Relaxed structures: I4/mmm Ba4Sb2O(001) on P41212 TeO2(100)

4 cells of Ba4Sb2O(001) on 3 of TeO2(100), with [1-10] along [001]; the film is strained by +2.3% and −3.5% in the plane and +0.6% along its normal. The learned potential PET-MAD placed the film on the substrate, for up to three pairs of terminations. DFT then relaxed up to 6 Å on each side of the interface, with the rest of the substrate held and the rest of the film rigid, and the same atoms of each slab alone.

The interface (48 Ba, 108 O, 24 Sb and 48 Te atoms), relaxed in r2SCAN+rVV10:
228
Lattice="0 7.6001 0 -14.3277 0 0 0 0 60.48" pbc="T T F"
Te -9.652 7.51 7.545
Te -4.876 7.51 7.545
Te -0.1 7.51 7.545
O -11.146 6.397 7.72
O -6.37 6.397 7.72
O -1.594 6.397 7.72
O -10.268 1.507 8.282
O -5.492 1.507 8.282
O -0.716 1.507 8.282
O -12.676 4.142 8.516
O -7.9 4.142 8.516
O -3.124 4.142 8.516
O -13.444 6.99 9.104
O -8.668 6.99 9.104
O -3.892 6.99 9.104
Te -12.086 5.553 9.501
Te -7.31 5.553 9.501
Te -2.534 5.553 9.501
Te -11.851 2.028 9.754
Te -7.075 2.028 9.754
Te -2.299 2.028 9.754
O -10.704 3.411 10.338
O -5.928 3.411 10.338
O -1.153 3.411 10.338
O -11.209 0.584 10.843
O -6.433 0.584 10.843
O -1.657 0.584 10.843
O -13.604 5.252 10.936
O -8.828 5.252 10.936
O -4.053 5.252 10.936
O -13.086 2.409 11.399
O -8.31 2.409 11.399
O -3.534 2.409 11.399
Te -14.211 3.823 12.004
Te -9.435 3.823 12.004
Te -4.66 3.823 12.004
Te -9.685 0.014 12.165
Te -4.909 0.014 12.165
Te -0.133 0.014 12.165
O -10.81 6.19 12.714
O -6.035 6.19 12.714
O -1.259 6.19 12.714
O -10.208 1.411 13.342
O -5.432 1.411 13.342
O -0.656 1.411 13.342
O -12.596 4.289 13.265
O -7.82 4.289 13.265
O -3.044 4.289 13.265
O -13.172 7.111 13.841
O -8.396 7.111 13.841
O -3.62 7.111 13.841
Te -12.049 5.7 14.388
Te -7.273 5.7 14.388
Te -2.497 5.7 14.388
Te -11.831 1.9 14.606
Te -7.055 1.9 14.606
Te -2.279 1.9 14.606
O -10.707 3.311 15.154
O -5.931 3.311 15.154
O -1.155 3.311 15.154
O -11.283 0.489 15.73
O -6.507 0.489 15.73
O -1.731 0.489 15.73
O -13.671 5.211 15.653
O -8.895 5.211 15.653
O -4.119 5.211 15.653
O -13.095 2.389 16.229
O -8.319 2.389 16.229
O -3.543 2.389 16.229
Te -14.218 3.8 16.776
Te -9.443 3.8 16.776
Te -4.667 3.8 16.776
Te -9.661 0 16.994
Te -4.885 0 16.994
Te -0.109 0 16.994
O -10.784 6.189 17.542
O -6.008 6.189 17.542
O -1.233 6.189 17.542
O -12.596 4.289 18.04
O -7.82 4.289 18.04
O -3.044 4.289 18.04
O -10.208 1.411 18.118
O -5.432 1.411 18.118
O -0.656 1.411 18.118
O -13.172 7.111 18.616
O -8.396 7.111 18.616
O -3.62 7.111 18.616
Te -12.049 5.7 19.164
Te -7.273 5.7 19.164
Te -2.497 5.7 19.164
Te -11.831 1.9 19.382
Te -7.055 1.9 19.382
Te -2.279 1.9 19.382
O -10.707 3.311 19.93
O -5.931 3.311 19.93
O -1.155 3.311 19.93
O -13.671 5.211 20.428
O -8.895 5.211 20.428
O -4.119 5.211 20.428
O -11.283 0.489 20.506
O -6.507 0.489 20.506
O -1.731 0.489 20.506
O -13.116 2.364 20.989
O -3.534 2.385 21.028
O -8.289 2.442 21.06
Te -9.506 3.809 21.548
Te -14.181 3.802 21.584
Te -4.694 3.785 21.554
Te -9.642 0.025 21.721
Te -4.869 7.436 21.842
Te -0.249 7.483 21.828
O -1.39 6.066 22.082
O -6.083 6.097 22.278
O -10.891 6.272 22.263
O -10.186 1.44 22.819
O -12.565 4.219 22.864
O -5.454 1.305 22.976
O -3.266 4.236 22.961
O -8.164 4.391 23.027
O -0.83 1.177 23.142
O -8.441 7.177 23.383
O -13.443 6.663 23.612
O -3.783 6.956 23.552
Te -7.068 1.905 23.902
Te -11.86 5.679 23.925
Te -11.827 1.804 24.149
Te -2.542 5.537 24.128
Te -7.408 5.732 24.085
Te -2.45 1.848 24.169
O -6.209 3.425 24.559
O -1.528 3.336 24.819
O -11.464 0.145 25.061
O -10.592 2.82 25.051
O -6.833 0.775 25.374
O -8.812 5.695 25.533
O -2.096 0.723 25.62
O -13.22 2.201 25.679
O -3.552 5.261 25.688
O -12.81 5.063 26.049
O -4.236 2.333 26.078
Ba -14.085 7.381 26.248
Ba -9.317 0.816 26.457
Ba -4.572 7.419 26.628
Te -5.722 3.325 26.848
O -8.311 3.182 26.902
Te -13.348 3.553 27.065
Te -9.486 4.621 27.095
Ba -2.368 3.509 27.315
Sb -11.63 2.55 28.932
Sb -8.295 6.176 29.064
Sb -1.406 6.28 29.137
Sb -5.053 2.344 29.315
Ba -13.893 0.596 31.472
Ba -13.885 4.406 31.49
Ba -10.31 0.544 31.554
Ba -6.763 0.478 31.621
Ba -3.12 0.539 31.572
Ba -6.741 4.311 31.639
Ba -10.293 4.388 31.622
Ba -3.143 4.408 31.616
O -1.341 2.475 32.02
O -8.568 2.426 32.093
O -12.098 6.295 32.05
O -4.969 6.264 32.105
Sb -12.118 2.459 34.049
Sb -4.954 2.459 34.049
Sb -8.536 6.259 34.049
Sb -1.372 6.259 34.049
Ba -8.537 2.46 34.655
Ba -1.374 2.46 34.655
Ba -12.119 6.26 34.655
Ba -4.956 6.26 34.655
Ba -12.12 2.461 37.565
Ba -4.956 2.461 37.565
Ba -8.538 6.261 37.565
Ba -1.374 6.261 37.565
Sb -8.539 2.46 38.172
Sb -1.375 2.46 38.172
Sb -12.121 6.26 38.172
Sb -4.957 6.26 38.172
Ba -13.909 0.56 40.694
Ba -10.328 0.56 40.693
Ba -6.746 0.56 40.694
Ba -3.164 0.56 40.693
O -12.119 2.461 40.695
O -4.955 2.461 40.695
Ba -13.91 4.36 40.693
Ba -10.328 4.36 40.694
Ba -6.746 4.36 40.693
Ba -3.164 4.36 40.694
O -8.537 6.261 40.695
O -1.373 6.261 40.695
Sb -8.536 2.459 43.217
Sb -1.372 2.459 43.217
Sb -12.118 6.259 43.217
Sb -4.954 6.259 43.217
Ba -12.119 2.46 43.823
Ba -4.956 2.46 43.823
Ba -8.537 6.26 43.823
Ba -1.374 6.26 43.823
Ba -8.538 2.461 46.732
Ba -1.374 2.461 46.732
Ba -12.12 6.261 46.732
Ba -4.956 6.261 46.732
Sb -12.121 2.46 47.339
Sb -4.957 2.46 47.339
Sb -8.539 6.26 47.339
Sb -1.375 6.26 47.339
Ba -13.909 0.558 49.978
Ba -10.319 0.559 49.978
Ba -6.746 0.558 49.978
Ba -3.155 0.559 49.978
Ba -13.901 4.359 49.978
Ba -10.328 4.358 49.978
Ba -6.737 4.359 49.978
Ba -3.164 4.358 49.978
O -8.529 2.462 50.331
O -1.365 2.462 50.331
O -12.111 6.262 50.331
O -4.947 6.262 50.331
Sb -12.113 2.456 52.406
Sb -4.949 2.456 52.406
Sb -8.531 6.256 52.406
Sb -1.367 6.256 52.406
Ba -8.53 2.462 52.979
Ba -1.366 2.462 52.979
Ba -12.111 6.262 52.979
Ba -4.948 6.262 52.979

The strained slab of I4/mmm Ba4Sb2O(001) alone (48 Ba, 12 O and 24 Sb atoms), relaxed in r2SCAN+rVV10:
84
Lattice="0 7.6001 0 -14.3277 0 0 0 0 38.4" pbc="T T F"
Ba -8.565 2.532 6.934
Ba -1.401 2.532 6.934
Ba -12.147 6.332 6.934
Ba -4.983 6.332 6.934
Sb -12.147 2.529 7.462
Sb -4.983 2.529 7.462
Sb -8.565 6.329 7.462
Sb -1.402 6.329 7.462
O -8.565 2.531 9.558
O -1.402 2.531 9.558
O -12.147 6.331 9.558
O -4.984 6.331 9.558
Ba -13.939 0.63 9.904
Ba -10.356 0.629 9.904
Ba -6.775 0.63 9.904
Ba -3.192 0.629 9.904
Ba -13.937 4.429 9.904
Ba -10.357 4.43 9.904
Ba -6.774 4.429 9.904
Ba -3.193 4.43 9.904
Sb -12.15 2.53 12.556
Sb -4.986 2.53 12.556
Sb -8.568 6.33 12.556
Sb -1.404 6.33 12.556
Ba -8.569 2.531 13.163
Ba -1.405 2.531 13.163
Ba -12.151 6.331 13.163
Ba -4.987 6.331 13.163
Ba -12.152 2.532 16.072
Ba -4.988 2.532 16.072
Ba -8.57 6.332 16.072
Ba -1.406 6.332 16.072
Sb -8.57 2.531 16.679
Sb -1.407 2.531 16.679
Sb -12.152 6.331 16.679
Sb -4.988 6.331 16.679
Ba -13.941 0.631 19.201
Ba -10.359 0.631 19.201
Ba -6.777 0.631 19.201
Ba -3.195 0.631 19.201
O -12.15 2.532 19.202
O -4.987 2.532 19.202
Ba -13.941 4.431 19.201
Ba -10.359 4.431 19.201
Ba -6.777 4.431 19.201
Ba -3.195 4.431 19.201
O -8.568 6.332 19.202
O -1.405 6.332 19.202
Sb -8.568 2.53 21.724
Sb -1.404 2.53 21.724
Sb -12.15 6.33 21.724
Sb -4.986 6.33 21.724
Ba -12.151 2.531 22.331
Ba -4.987 2.531 22.331
Ba -8.569 6.331 22.331
Ba -1.405 6.331 22.331
Ba -8.57 2.532 25.24
Ba -1.406 2.532 25.24
Ba -12.152 6.332 25.24
Ba -4.988 6.332 25.24
Sb -12.152 2.531 25.847
Sb -4.988 2.531 25.847
Sb -8.57 6.331 25.847
Sb -1.407 6.331 25.847
Ba -13.941 0.629 28.485
Ba -10.35 0.63 28.486
Ba -6.777 0.629 28.485
Ba -3.187 0.63 28.486
Ba -13.932 4.43 28.486
Ba -10.359 4.429 28.485
Ba -6.769 4.43 28.486
Ba -3.195 4.429 28.485
O -8.56 2.533 28.839
O -1.396 2.533 28.839
O -12.142 6.333 28.839
O -4.978 6.333 28.839
Sb -12.144 2.527 30.913
Sb -4.98 2.527 30.913
Sb -8.562 6.327 30.913
Sb -1.398 6.327 30.913
Ba -8.561 2.533 31.487
Ba -1.397 2.533 31.487
Ba -12.143 6.333 31.487
Ba -4.979 6.333 31.487
